Relaxed point defects in RbErS2 (R-3m)

Each is one defect in a periodic cell, named by the atoms that it adds and removes. Nearby atoms may have rearranged, and its site needn't be the most stable one. Unless it was free, the lattice is the bulk crystal's, which may come from another functional.

One S vacancy (Er12Rb12S23, charge +2), relaxed in r2SCAN:
47
Lattice="-8.0359 2.3198 -7.6455 -2.009 -8.1192 -7.6455 -10.0449 1.1599 7.6455" pbc="T T T"
Rb -10.044 -5.796 -15.278
S -11.979 -4.677 -12.814
Er -10.034 -3.222 -11.638
S -6.08 -5.834 -10.021
S -11.995 -2.338 -10.025
S -8.096 -2.343 -10.02
Rb -4.04 -4.66 -7.659
Rb -16.075 -4.616 -7.668
Rb -6.057 -1.167 -7.657
Rb -12.103 -4.604 -7.576
Rb -7.993 -4.614 -7.568
Rb -10.016 -1.136 -7.646
S -8.022 -6.965 -5.28
S -14.088 -3.492 -5.259
S -10.045 -3.462 -5.279
S -6.009 -3.467 -5.255
S -12.153 -0.053 -5.346
S -18.149 -3.517 -5.19
S -8.034 0.088 -5.169
Er -10.285 1.024 -3.996
Er -5.799 1.043 -3.993
Er -14.007 -5.805 -3.803
Er -10.015 -5.781 -3.826
Er -6.024 -5.802 -3.814
Er -12.091 -2.364 -3.806
Er -16.09 -2.326 -3.802
Er -8.039 -2.311 -3.815
Er -4.017 -2.315 -3.788
Er -14.123 1.154 -3.806
S -12.044 -4.64 -2.358
S -8.021 -4.628 -2.37
S -14.084 -1.17 -2.363
S -2.001 -1.153 -2.362
S -10.046 -1.106 -2.388
S -6.018 -1.095 -2.378
S -16.07 2.331 -2.356
S -12.01 2.295 -2.387
Rb -12.038 0.012 -0.056
Rb -10.03 -3.49 -0.022
Rb -6.057 -3.494 -0.028
Rb -3.984 0.017 -0.002
Rb -8.033 -0.057 0.07
S -12.052 -2.226 2.302
S -13.982 1.119 2.3
S -8.062 -2.331 2.385
S -10.024 1.175 2.362
Er -10.023 -1.105 3.842

One S vacancy (Er12Rb12S23, charge +1, atomic moments summing to 0.4 μB), loosely relaxed in r2SCAN:
47
Lattice="-8.0359 2.3198 -7.6455 -2.009 -8.1192 -7.6455 -10.0449 1.1599 7.6455" pbc="T T T"
Rb -10.045 -5.796 -15.281
Er -10.038 -3.366 -11.54
S -6.05 -5.813 -10.018
S -12.026 -2.325 -10.026
S -8.061 -2.329 -10.016
Rb -4.028 -4.65 -7.655
Rb -16.074 -4.624 -7.659
Rb -6.044 -1.161 -7.654
Rb -12.049 -4.636 -7.641
Rb -8.047 -4.644 -7.64
Rb -10.028 -1.145 -7.648
S -8.032 -6.962 -5.288
S -14.068 -3.486 -5.277
S -10.047 -3.471 -5.286
S -6.022 -3.475 -5.276
S -12.071 -0.007 -5.292
S -3.985 -6.973 -5.224
S -18.114 -3.497 -5.24
S -8.035 0.04 -5.225
Er -10.149 1.103 -3.896
Er -5.93 1.112 -3.894
Er -14.036 -5.802 -3.817
Er -10.026 -5.787 -3.828
Er -6.033 -5.802 -3.821
Er -16.081 -2.321 -3.819
Er -12.07 -2.344 -3.815
Er -8.041 -2.32 -3.822
Er -4.019 -2.318 -3.806
Er -14.093 1.163 -3.815
S -12.049 -4.641 -2.366
S -8.026 -4.631 -2.365
S -14.073 -1.162 -2.369
S -2.005 -1.155 -2.366
S -10.046 -1.132 -2.376
S -6.019 -1.129 -2.379
S -16.074 2.327 -2.366
S -12.032 2.309 -2.374
Rb -10.035 -3.486 -0.012
Rb -6.032 -3.481 -0.005
Rb -12.055 0.002 -0.015
Rb -8.036 0.007 0.003
Rb -3.998 0.012 -0.002
S -12.051 -2.309 2.345
S -14.054 1.163 2.346
S -8.045 -2.316 2.368
S -10.032 1.169 2.361
Er -10.037 -1.133 3.828

One Rb vacancy (Er12Rb11S24, charge -1), relaxed in r2SCAN:
47
Lattice="-8.0359 2.3198 -7.6455 -2.009 -8.1192 -7.6455 -10.0449 1.1599 7.6455" pbc="T T T"
Er -10.042 -3.494 -11.464
S -10.043 -5.8 -9.975
S -6.008 -5.806 -10.013
S -12.042 -2.296 -10.001
S -8.027 -2.303 -10.015
Rb -16.228 -4.638 -7.654
Rb -12.063 -4.611 -7.653
Rb -8.01 -4.626 -7.65
Rb -9.96 -1.019 -7.653
S -8.006 -6.962 -5.31
S -14.08 -3.482 -5.306
S -10.031 -3.454 -5.309
S -6.009 -3.473 -5.285
S -12.043 0.002 -5.276
S -4.009 -6.962 -5.23
S -18.083 -3.483 -5.229
S -8.034 0.005 -5.228
Er -14.047 -5.808 -3.836
Er -10.038 -5.798 -3.845
Er -6.01 -5.806 -3.822
Er -16.074 -2.326 -3.824
Er -12.058 -2.335 -3.833
Er -8.029 -2.305 -3.822
Er -3.988 -2.308 -3.833
Er -14.073 1.162 -3.834
Er -10.032 1.167 -3.812
Er -6.036 1.167 -3.819
S -12.044 -4.649 -2.431
S -8.029 -4.638 -2.375
S -14.064 -1.161 -2.361
S -10.055 -1.178 -2.351
S -5.996 -1.165 -2.357
S -1.99 -1.149 -2.417
S -16.073 2.328 -2.433
S -12.073 2.316 -2.348
Rb -13.991 -3.594 -0.009
Rb -10.118 -3.619 -0.008
Rb -6.021 -3.478 -0.002
Rb -12.069 -0.011 0
Rb -8.015 -0.026 -0.008
Rb -3.852 -0.001 -0.005
Rb -16.134 0.116 -0.007
S -8.046 -2.337 2.343
S -10.031 1.165 2.323
S -12.047 -2.342 2.351
S -14.077 1.171 2.354
Er -10.045 -1.145 3.811

One Er vacancy (Er11Rb12S24, charge -3), relaxed in r2SCAN:
47
Lattice="-8.0359 2.3198 -7.6455 -2.009 -8.1192 -7.6455 -10.0449 1.1599 7.6455" pbc="T T T"
Er -10.044 -3.481 -11.473
S -10.045 -5.805 -9.998
S -6.064 -5.794 -10.027
S -8.047 -2.361 -10.027
S -12.006 -2.322 -10.012
Rb -16.116 -4.626 -7.737
Rb -10.008 -1.081 -7.659
Rb -12.005 -4.661 -7.563
Rb -8.101 -4.682 -7.558
Rb -4.108 -4.633 -7.64
Rb -6.061 -1.248 -7.641
Rb -13.955 -1.103 -7.623
S -7.849 -7.054 -5.359
S -10.028 -3.28 -5.359
S -3.98 -6.971 -5.27
S -18.075 -3.482 -5.302
S -14.082 -3.479 -5.325
S -6.027 -3.485 -5.266
S -8.022 0.032 -5.271
S -12.036 0.008 -5.238
Er -13.971 -5.799 -3.851
Er -6.117 -5.813 -3.801
Er -12.008 -2.398 -3.828
Er -8.089 -2.4 -3.801
Er -16.068 -2.322 -3.829
Er -4.016 -2.323 -3.827
Er -14.105 1.231 -3.826
Er -10.045 1.154 -3.823
Er -6.023 1.153 -3.827
S -14.077 -1.174 -2.415
S -2.006 -1.165 -2.384
S -6.002 -1.125 -2.366
S -12.238 -4.553 -2.298
S -7.845 -4.534 -2.263
S -10.037 -1.143 -2.326
S -16.085 2.112 -2.296
S -12.031 2.309 -2.326
Rb -11.985 -6.925 -0.095
Rb -10.052 -3.533 -0.09
Rb -12.158 -0.066 -0.031
Rb -3.926 -0.015 -0.015
Rb -8.026 0.044 0.083
S -8.04 -2.344 2.32
S -10.233 1.046 2.255
S -12.077 -2.363 2.357
S -14.109 1.155 2.355
Er -9.991 -1.09 3.795

One Er vacancy (Er11Rb12S24, charge -2, atomic moments summing to 0.6 μB), relaxed in r2SCAN:
47
Lattice="-8.0359 2.3198 -7.6455 -2.009 -8.1192 -7.6455 -10.0449 1.1599 7.6455" pbc="T T T"
Er -10.04 -3.485 -11.473
S -10.039 -5.8 -9.996
S -6.055 -5.799 -10.023
S -8.043 -2.356 -10.022
S -12.011 -2.324 -10.013
Rb -16.111 -4.63 -7.724
Rb -10.011 -1.091 -7.67
Rb -12.011 -4.657 -7.575
Rb -8.091 -4.675 -7.568
Rb -4.095 -4.635 -7.628
Rb -6.058 -1.238 -7.629
Rb -13.969 -1.112 -7.627
S -7.866 -7.05 -5.335
S -3.988 -6.967 -5.275
S -18.083 -3.488 -5.303
S -14.08 -3.471 -5.322
S -6.031 -3.49 -5.26
S -10.033 -3.294 -5.338
S -12.03 0.014 -5.252
S -8.026 0.028 -5.275
Er -14.007 -5.793 -3.858
Er -6.082 -5.816 -3.795
Er -12.024 -2.368 -3.834
Er -8.075 -2.365 -3.804
Er -16.079 -2.33 -3.838
Er -4.016 -2.324 -3.826
Er -14.088 1.201 -3.82
Er -10.036 1.162 -3.815
Er -6.027 1.157 -3.826
S -14.084 -1.181 -2.403
S -2.001 -1.158 -2.393
S -6.005 -1.13 -2.366
S -12.22 -4.558 -2.32
S -7.87 -4.547 -2.294
S -10.047 -1.141 -2.336
S -16.081 2.124 -2.317
S -12.033 2.303 -2.33
Rb -11.996 -6.932 -0.084
Rb -10.05 -3.523 -0.075
Rb -12.142 -0.056 -0.026
Rb -3.938 -0.014 -0.026
Rb -8.028 0.035 0.067
S -8.029 -2.346 2.328
S -10.207 1.059 2.288
S -12.074 -2.358 2.356
S -14.104 1.154 2.358
Er -10.004 -1.125 3.796

One interstitial S atom (Er12Rb12S25, charge -2), loosely relaxed in r2SCAN:
49
Lattice="-8.0359 2.3198 -7.6455 -2.009 -8.1192 -7.6455 -10.0449 1.1599 7.6455" pbc="T T T"
Er -10.058 -3.549 -11.338
S -6.026 -5.803 -9.986
S -12.049 -2.284 -9.983
S -8.039 -2.318 -9.982
S -10.167 -5.872 -9.876
Rb -4.049 -4.694 -7.664
Rb -6.09 -1.161 -7.662
Rb -8.07 -4.661 -7.605
Rb -20.036 -4.611 -7.576
Rb -16.092 -4.619 -7.613
Rb -12.091 -4.588 -7.61
Rb -10.045 -1.171 -7.625
Rb -14.016 -1.133 -7.625
S -14.079 -3.497 -5.28
S -6.003 -3.467 -5.306
S -12.084 -0.017 -5.254
S -4.038 -7.026 -5.24
S -7.953 -6.939 -5.244
S -18.107 -3.496 -5.194
S -9.986 -3.419 -5.243
S -8.105 0.015 -5.239
Er -3.878 -2.24 -3.979
Er -14.039 -5.917 -3.923
Er -5.972 -5.755 -3.811
Er -16.131 -2.352 -3.808
Er -12.053 -2.371 -3.842
Er -7.97 -2.295 -3.811
Er -10.064 1.15 -3.813
Er -14.106 1.187 -3.842
Er -9.935 -5.736 -3.692
Er -6.093 1.18 -3.694
S -14.121 -1.193 -2.432
S -10.017 -1.216 -2.386
S -12.089 2.373 -2.386
S -12.045 -4.632 -2.343
S -7.913 -4.568 -2.293
S -5.993 -1.175 -2.337
S -16.06 2.323 -2.343
S -1.974 -1.141 -2.152
Rb -12.105 -0.028 -0.473
Rb -10.04 -3.505 0.034
Rb -8.007 -0.059 0.034
Rb -4.027 0.006 0.02
S -12.11 -2.79 2.343
S -14.496 1.35 2.34
S -8.057 -2.325 2.365
S -11.995 0.034 2.353
S -9.573 1.43 2.353
Er -10.135 -1.081 3.723

One interstitial S atom (Er12Rb12S25, charge -1, atomic moments summing to 0.7 μB), relaxed in r2SCAN:
49
Lattice="-8.0359 2.3198 -7.6455 -2.009 -8.1192 -7.6455 -10.0449 1.1599 7.6455" pbc="T T T"
Rb -10.03 -5.793 -15.237
Er -10.073 -3.533 -11.387
S -6.044 -5.808 -10.002
S -12.05 -2.29 -9.987
S -8.053 -2.328 -10.001
S -10.133 -5.851 -9.922
Rb -4.073 -4.685 -7.652
Rb -6.095 -1.186 -7.652
Rb -16.078 -4.666 -7.599
Rb -8.071 -4.66 -7.606
Rb -12.098 -4.61 -7.638
Rb -10.05 -1.187 -7.618
Rb -14.024 -1.138 -7.616
S -14.079 -3.516 -5.279
S -6.006 -3.469 -5.274
S -12.078 -0.014 -5.266
S -4.043 -7.003 -5.249
S -7.988 -6.933 -5.228
S -18.127 -3.507 -5.247
S -9.999 -3.452 -5.227
S -8.088 0 -5.247
Er -12.059 -2.36 -3.852
Er -3.894 -2.247 -3.913
Er -14.1 1.177 -3.852
Er -14.041 -5.846 -3.835
Er -5.985 -5.764 -3.804
Er -16.149 -2.362 -3.842
Er -7.983 -2.303 -3.805
Er -10.067 1.149 -3.817
Er -6.088 1.161 -3.74
Er -9.911 -5.723 -3.638
S -14.167 -1.219 -2.476
S -10.036 -1.199 -2.386
S -12.084 2.345 -2.384
S -12.054 -4.619 -2.32
S -7.926 -4.577 -2.264
S -5.998 -1.173 -2.341
S -16.055 2.308 -2.32
S -2.002 -1.156 -2.191
Rb -12.239 -0.112 -0.493
Rb -10.068 -3.474 0.046
Rb -8.028 -0.055 0.005
Rb -4.043 0.009 0.028
S -11.643 0.246 2.267
S -12.15 -2.626 2.369
S -8.075 -2.314 2.365
S -14.379 1.229 2.368
S -9.554 1.438 2.366
Er -10.078 -1.115 3.804

One interstitial Rb atom (Er12Rb13S24, charge +1), relaxed in r2SCAN:
49
Lattice="-8.0359 2.3198 -7.6455 -2.009 -8.1192 -7.6455 -10.0449 1.1599 7.6455" pbc="T T T"
Er -10.062 -3.51 -11.44
S -10.071 -5.816 -9.965
S -6.065 -5.807 -10.035
S -8.063 -2.35 -10.035
S -12.062 -2.321 -9.978
Rb -4.047 -5.26 -7.756
Rb -6.578 -0.875 -7.757
Rb -20.049 -4.616 -7.611
Rb -16.073 -4.634 -7.635
Rb -12.017 -4.555 -7.614
Rb -8.033 -4.638 -7.64
Rb -14.103 -1.184 -7.612
Rb -10.123 -1.169 -7.61
S -8.013 -6.946 -5.28
S -18.107 -3.495 -5.268
S -14.066 -3.502 -5.282
S -10.022 -3.467 -5.28
S -12.063 -0.006 -5.272
S -4.031 -7.012 -5.219
S -6.028 -3.481 -5.247
S -8.088 0.016 -5.218
Er -14.051 -5.789 -3.823
Er -9.992 -5.769 -3.812
Er -6.036 -5.794 -3.802
Er -16.088 -2.329 -3.849
Er -12.049 -2.329 -3.838
Er -8.036 -2.331 -3.803
Er -10.07 1.147 -3.797
Er -14.068 1.168 -3.838
Er -6.06 1.16 -3.795
Er -4.006 -2.312 -3.661
S -14.074 -1.167 -2.458
S -12.018 -4.64 -2.382
S -10.031 -1.199 -2.372
S -16.053 2.351 -2.381
S -12.082 2.352 -2.371
S -8.019 -4.63 -2.339
S -6.032 -1.166 -2.332
S -1.975 -1.141 -2.307
Rb -11.467 0.34 -0.106
Rb -10.041 -3.483 0.012
Rb -4.065 -0.064 0.036
Rb -7.945 -0.01 0.031
Rb -14.025 -1.138 0.513
S -12.033 -2.338 2.419
S -8.056 -2.31 2.363
S -14.066 1.187 2.417
S -9.989 1.192 2.437
Er -10.029 -1.155 3.822

One interstitial Er atom (Er13Rb12S24, charge +3), relaxed in r2SCAN:
49
Lattice="-8.0359 2.3198 -7.6455 -2.009 -8.1192 -7.6455 -10.0449 1.1599 7.6455" pbc="T T T"
Er -10.086 -3.56 -11.48
S -6.077 -5.913 -10.11
S -8.159 -2.307 -10.108
S -10.075 -5.816 -10.016
S -12.058 -2.334 -10.031
Rb -4.081 -5.287 -7.846
Rb -6.619 -0.888 -7.846
Rb -16.047 -4.584 -7.665
Rb -8.046 -4.646 -7.695
Rb -20.039 -4.609 -7.619
Rb -12.029 -4.53 -7.607
Rb -14.116 -1.191 -7.587
Rb -10.174 -1.152 -7.587
S -5.883 -3.397 -5.446
S -8 -6.969 -5.275
S -4.03 -7.02 -5.264
S -18.088 -3.485 -5.278
S -10.035 -3.445 -5.274
S -8.097 0.02 -5.264
S -14.07 -3.431 -5.173
S -12.141 -0.051 -5.157
Er -13.98 -5.774 -3.848
Er -9.974 -5.759 -3.846
Er -6.015 -5.839 -3.838
Er -16.159 -2.369 -3.781
Er -12.003 -2.35 -3.757
Er -8.063 -2.291 -3.839
Er -10.084 1.139 -3.826
Er -14.063 1.219 -3.757
Er -6.119 1.163 -3.835
Er -3.984 -2.301 -3.51
S -12 -4.677 -2.391
S -7.959 -4.595 -2.439
S -9.977 -1.193 -2.378
S -6.04 -1.157 -2.386
S -16.078 2.385 -2.391
S -12.049 2.395 -2.375
S -1.953 -1.128 -2.345
S -14.071 -1.165 -1.852
Rb -11.477 0.333 -0.174
Rb -9.983 -3.486 -0.019
Rb -7.929 -0.032 0.037
Rb -4.075 -0.116 0.059
Er -14.05 -1.152 0.863
S -12.174 -2.242 2.205
S -14.056 1.017 2.205
S -9.981 1.196 2.383
S -7.996 -2.348 2.472
Er -9.982 -1.102 3.797

One interstitial Er atom (Er13Rb12S24, charge +2, atomic moments summing to 0.6 μB), loosely relaxed in r2SCAN:
49
Lattice="-8.0359 2.3198 -7.6455 -2.009 -8.1192 -7.6455 -10.0449 1.1599 7.6455" pbc="T T T"
Er -10.077 -3.543 -11.487
S -6.08 -5.898 -10.099
S -8.143 -2.314 -10.089
S -10.069 -5.806 -10.005
S -12.062 -2.347 -10.024
Rb -4.068 -5.256 -7.845
Rb -6.572 -0.886 -7.844
Rb -16.045 -4.594 -7.663
Rb -8.052 -4.649 -7.68
Rb -20.037 -4.609 -7.623
Rb -12.036 -4.547 -7.606
Rb -14.112 -1.189 -7.588
Rb -10.159 -1.155 -7.593
S -5.91 -3.398 -5.447
S -8.004 -6.986 -5.279
S -4.031 -7.015 -5.271
S -18.08 -3.486 -5.281
S -10.054 -3.446 -5.275
S -8.093 0.018 -5.269
S -14.067 -3.442 -5.185
S -12.132 -0.047 -5.165
Er -8.049 -2.304 -3.85
Er -13.994 -5.783 -3.845
Er -9.977 -5.763 -3.848
Er -6.023 -5.824 -3.843
Er -16.139 -2.357 -3.775
Er -10.078 1.144 -3.825
Er -6.114 1.163 -3.835
Er -12.019 -2.346 -3.745
Er -14.071 1.203 -3.748
Er -3.968 -2.321 -3.538
S -11.995 -4.677 -2.384
S -7.97 -4.596 -2.424
S -9.969 -1.186 -2.385
S -6.036 -1.157 -2.383
S -16.083 2.386 -2.391
S -12.044 2.399 -2.382
S -1.954 -1.118 -2.327
S -14.087 -1.184 -1.892
Rb -11.523 0.31 -0.175
Rb -9.999 -3.467 -0.008
Rb -4.071 -0.105 0.049
Rb -7.945 -0.034 0.034
Er -14.049 -1.142 0.876
S -12.143 -2.233 2.222
S -14.045 1.039 2.219
S -9.985 1.195 2.38
S -7.993 -2.346 2.466
Er -10.016 -1.119 3.787

S in place of one Rb atom (Er12Rb11S25, charge +1), relaxed in r2SCAN:
48
Lattice="-8.0359 2.3198 -7.6455 -2.009 -8.1192 -7.6455 -10.0449 1.1599 7.6455" pbc="T T T"
Er -10.059 -3.531 -11.447
S -10.037 -5.81 -9.959
S -5.991 -5.796 -9.996
S -12.062 -2.301 -9.989
S -8.044 -2.274 -10.014
Rb -12.076 -4.624 -7.652
Rb -3.931 -4.794 -7.641
Rb -8.031 -4.653 -7.647
Rb -16.192 -4.647 -7.57
Rb -9.985 -1.085 -7.617
Rb -6.057 -1.125 -7.584
S -6.068 -3.529 -5.286
S -14.081 -3.409 -5.307
S -10.041 -3.393 -5.314
S -12.038 0.019 -5.289
S -8.101 -7.013 -5.185
S -4.047 -6.973 -5.188
S -18.092 -3.502 -5.209
S -8.022 0.005 -5.193
Er -14.028 -5.642 -3.894
Er -10.071 -5.635 -3.912
Er -4.184 -2.45 -3.898
Er -13.951 1.053 -3.877
Er -6.061 -5.857 -3.76
Er -16.111 -2.334 -3.79
Er -12.053 -2.28 -3.806
Er -8.056 -2.28 -3.772
Er -10.001 1.164 -3.785
Er -6.013 1.156 -3.791
S -12.047 -4.579 -2.45
S -8.075 -4.642 -2.358
S -10.056 -1.17 -2.322
S -5.966 -1.187 -2.333
S -14.08 -1.145 -2.346
S -12.129 2.284 -2.317
S -1.691 -0.961 -2.232
Rb -10.143 -3.638 0.012
Rb -6.047 -3.478 -0.015
Rb -12.067 -0.024 0.023
Rb -8.027 -0.026 0.01
Rb -3.933 0.046 0.055
S -12.099 -2.323 2.401
S -8.025 -2.321 2.379
S -10.047 1.154 2.372
S -13.99 1.098 2.483
Er -10.058 -1.264 3.684
S -8.289 0.187 5.357
S -9.993 0.245 6.577

S in place of one Rb atom (Er12Rb11S25, charge -1), relaxed in r2SCAN:
48
Lattice="-8.0359 2.3198 -7.6455 -2.009 -8.1192 -7.6455 -10.0449 1.1599 7.6455" pbc="T T T"
Er -10.037 -3.509 -11.451
S -5.994 -5.857 -9.993
S -12.046 -2.323 -9.968
S -8.024 -2.329 -9.98
S -10.052 -5.826 -9.937
Rb -16.425 -4.621 -7.652
Rb -8.019 -4.659 -7.639
Rb -12.094 -4.641 -7.625
Rb -4.059 -4.639 -7.591
Rb -14.057 -1.206 -7.634
Rb -9.95 -1.037 -7.646
Rb -6.126 -1.031 -7.643
S -7.961 -7.008 -5.33
S -10.066 -3.501 -5.259
S -6.064 -3.496 -5.259
S -12.027 -0.035 -5.27
S -18.079 -3.504 -5.156
S -14.058 -3.524 -5.248
S -8.052 -0.017 -5.185
S -4.022 -6.973 -5.147
Er -14.119 -5.898 -3.867
Er -9.969 -5.896 -3.895
Er -6.011 -5.828 -3.78
Er -16.084 -2.369 -3.788
Er -4.025 -2.365 -3.827
Er -12.058 -2.285 -3.826
Er -8.04 -2.331 -3.787
Er -14.056 1.123 -3.831
Er -6.05 1.144 -3.781
Er -10.038 1.166 -3.77
S -2.013 -1.232 -2.484
S -16.054 2.259 -2.494
S -12.035 -4.78 -2.443
S -8.058 -4.677 -2.366
S -14.054 -1.18 -2.35
S -10.073 -1.194 -2.328
S -6 -1.196 -2.325
S -12.099 2.297 -2.31
S -12.082 -5.751 -0.599
Rb -7.994 -0.069 0.008
Rb -12.088 -0.024 0.017
Rb -3.652 -0.001 -0.007
Rb -10.038 -3.51 0.051
S -14.115 1.131 2.35
S -10.036 1.117 2.314
S -12.067 -2.371 2.364
S -8.009 -2.396 2.362
Er -10.044 -1.201 3.793

S in place of one Rb atom (Er12Rb11S25, charge -3), relaxed in r2SCAN:
48
Lattice="-8.0359 2.3198 -7.6455 -2.009 -8.1192 -7.6455 -10.0449 1.1599 7.6455" pbc="T T T"
Er -10.047 -3.423 -11.439
S -6.022 -5.773 -10.005
S -8.039 -2.35 -9.96
S -12.097 -2.292 -9.993
S -10.058 -5.786 -9.925
S -7.998 1.17 -8.344
Rb -8.019 -4.627 -7.67
Rb -9.999 -1.059 -7.656
Rb -3.922 -4.808 -7.648
Rb -16.489 -4.632 -7.631
Rb -12.102 -4.617 -7.624
S -7.914 -6.941 -5.428
S -6.11 -3.521 -5.312
S -14.12 -3.442 -5.339
S -10.02 -3.445 -5.317
S -11.957 -0.035 -5.311
S -3.995 -6.957 -5.158
S -18.119 -3.458 -5.162
S -8.042 -0.03 -5.104
Er -13.993 1.116 -3.958
Er -14.109 -5.779 -3.879
Er -10.001 -5.794 -3.895
Er -4.089 -2.346 -3.937
Er -6.025 -5.834 -3.808
Er -12.059 -2.352 -3.841
Er -16.109 -2.27 -3.819
Er -8.036 -2.301 -3.779
Er -10.01 1.156 -3.777
Er -6.065 1.161 -3.791
S -2.386 -1.048 -2.589
S -15.666 2.434 -2.614
S -12.041 -4.63 -2.476
S -8.031 -4.632 -2.352
S -14.029 -1.175 -2.38
S -10.09 -1.205 -2.301
S -6.036 -1.162 -2.318
S -12.044 2.298 -2.335
Rb -10.161 -3.634 0.048
Rb -6.035 -3.452 0.003
Rb -3.642 -0.018 0.019
Rb -16.094 0.055 0.002
Rb -12.08 -0.001 0.052
Rb -8.053 -0.041 0.054
S -14.153 1.222 2.288
S -12.083 -2.323 2.403
S -8.05 -2.322 2.396
S -10.047 1.145 2.429
Er -10.031 -0.884 4.499

S in place of one Rb atom (Er12Rb11S25, charge -2, atomic moments summing to 0.7 μB), relaxed in r2SCAN:
48
Lattice="-8.0359 2.3198 -7.6455 -2.009 -8.1192 -7.6455 -10.0449 1.1599 7.6455" pbc="T T T"
Er -10.04 -3.455 -11.444
S -6.027 -5.783 -9.993
S -8.042 -2.353 -9.962
S -12.08 -2.314 -9.985
S -10.059 -5.794 -9.946
Rb -9.94 -0.997 -7.658
Rb -3.925 -4.776 -7.63
Rb -16.276 -4.615 -7.605
Rb -12.08 -4.62 -7.617
Rb -8.038 -4.635 -7.648
Rb -6.075 -1.066 -7.639
S -7.986 -6.951 -5.344
S -14.112 -3.467 -5.297
S -10.033 -3.458 -5.298
S -6.091 -3.512 -5.308
S -11.983 -0.022 -5.308
S -4.01 -6.961 -5.187
S -18.105 -3.481 -5.196
S -8.036 -0.018 -5.166
Er -4.085 -2.355 -3.895
Er -14 1.107 -3.906
Er -14.095 -5.795 -3.813
Er -10.023 -5.787 -3.831
Er -6.028 -5.825 -3.802
Er -16.114 -2.294 -3.807
Er -12.061 -2.337 -3.831
Er -8.042 -2.301 -3.79
Er -10.014 1.157 -3.791
Er -6.06 1.161 -3.796
S -2.358 -1.11 -2.47
S -15.716 2.377 -2.49
S -12.048 -4.602 -2.447
S -14.049 -1.174 -2.367
S -8.037 -4.628 -2.345
S -10.079 -1.192 -2.319
S -6.055 -1.163 -2.33
S -12.03 2.303 -2.341
S -17.959 2.454 -1.075
Rb -10.151 -3.626 0.045
Rb -6.038 -3.457 0.015
Rb -12.076 -0.007 0.043
Rb -8.066 -0.034 0.047
Rb -3.852 0.024 0.029
S -14.121 1.192 2.336
S -12.042 -2.304 2.428
S -8.079 -2.304 2.421
S -10.049 1.147 2.433
Er -10.052 -0.997 4.199

S in place of one Er atom (Er11Rb12S25, charge +1), loosely relaxed in r2SCAN:
48
Lattice="-8.0359 2.3198 -7.6455 -2.009 -8.1192 -7.6455 -10.0449 1.1599 7.6455" pbc="T T T"
Er -10.063 -3.476 -11.494
S -10.057 -5.807 -10.051
S -6.019 -5.804 -10.017
S -12.078 -2.314 -10.032
S -8.052 -2.33 -10.008
Rb -16.109 -4.62 -7.683
Rb -12.086 -4.64 -7.706
Rb -8.03 -4.648 -7.676
Rb -10.07 -1.191 -7.671
S -4.067 -6.951 -5.295
S -18.097 -3.489 -5.282
S -14.07 -3.486 -5.277
S -6.031 -3.475 -5.297
S -8.064 -0.057 -5.289
S -12.086 -0.028 -5.298
S -8.248 -6.834 -5.19
S -10.072 -3.808 -5.146
S -10.145 -5.691 -3.947
Er -10.077 1.154 -3.854
Er -14.097 -5.787 -3.81
Er -6.071 -5.775 -3.82
Er -16.092 -2.316 -3.837
Er -12.113 -2.295 -3.809
Er -7.991 -2.339 -3.78
Er -4.003 -2.318 -3.846
Er -14.136 1.2 -3.797
Er -6.043 1.155 -3.849
S -11.913 -4.721 -2.492
S -8.129 -4.664 -2.434
S -14.064 -1.174 -2.361
S -10.061 -1.179 -2.408
S -6.028 -1.167 -2.378
S -2.019 -1.148 -2.368
S -16.098 2.335 -2.378
S -12.077 2.322 -2.4
Rb -14.025 -3.494 0
Rb -10.045 -3.497 -0.012
Rb -6.082 -3.502 -0.015
Rb -16.065 0.009 -0.006
Rb -12.012 0.037 -0.021
Rb -8.052 -0.003 -0.025
Rb -4.081 0.009 0.012
Rb -0.003 -0.01 -0.009
S -14.024 1.168 2.349
S -12.026 -2.277 2.354
S -8.055 -2.311 2.368
S -9.81 1.33 2.505
Er -10.016 -1.171 3.885

S in place of one Er atom (Er11Rb12S25, charge -1), loosely relaxed in r2SCAN:
48
Lattice="-8.0359 2.3198 -7.6455 -2.009 -8.1192 -7.6455 -10.0449 1.1599 7.6455" pbc="T T T"
Er -10.054 -3.493 -11.47
S -10.046 -5.808 -9.978
S -6.033 -5.797 -9.997
S -8.041 -2.42 -9.969
S -12.001 -2.317 -10.015
Rb -16.136 -4.606 -7.75
Rb -10.005 -1.015 -7.696
Rb -3.996 -4.685 -7.625
Rb -12.021 -4.595 -7.62
Rb -6.043 -1.292 -7.611
Rb -8.062 -4.699 -7.544
S -9.939 -3.143 -5.405
S -7.903 -7.055 -5.335
S -3.977 -6.973 -5.267
S -18.074 -3.483 -5.276
S -14.105 -3.478 -5.32
S -5.978 -3.504 -5.27
S -12.041 0.024 -5.256
S -8.013 0.032 -5.245
S -11.171 -5.406 -4.346
Er -14.228 -5.787 -3.898
Er -12.012 -2.274 -3.94
Er -6.128 -5.813 -3.802
Er -8.006 -2.37 -3.763
Er -16.063 -2.324 -3.823
Er -4.003 -2.346 -3.817
Er -14.099 1.248 -3.801
Er -10.039 1.165 -3.804
Er -6.062 1.16 -3.815
S -12.05 -4.772 -2.502
S -14.016 -1.235 -2.397
S -5.974 -1.117 -2.36
S -2.001 -1.111 -2.404
S -7.869 -4.531 -2.276
S -10.062 -1.178 -2.337
S -16.094 2.083 -2.254
S -12.025 2.313 -2.316
Rb -12.123 -0.02 -0.056
Rb -9.997 -3.532 -0.036
Rb -5.936 -3.417 0.009
Rb -8 -0.005 0.047
Rb -3.948 -0.014 0.012
Rb -18.014 3.432 0
S -14.119 1.149 2.328
S -12.02 -2.322 2.361
S -8.043 -2.343 2.378
S -10.201 1.019 2.409
Er -9.973 -1.266 3.965
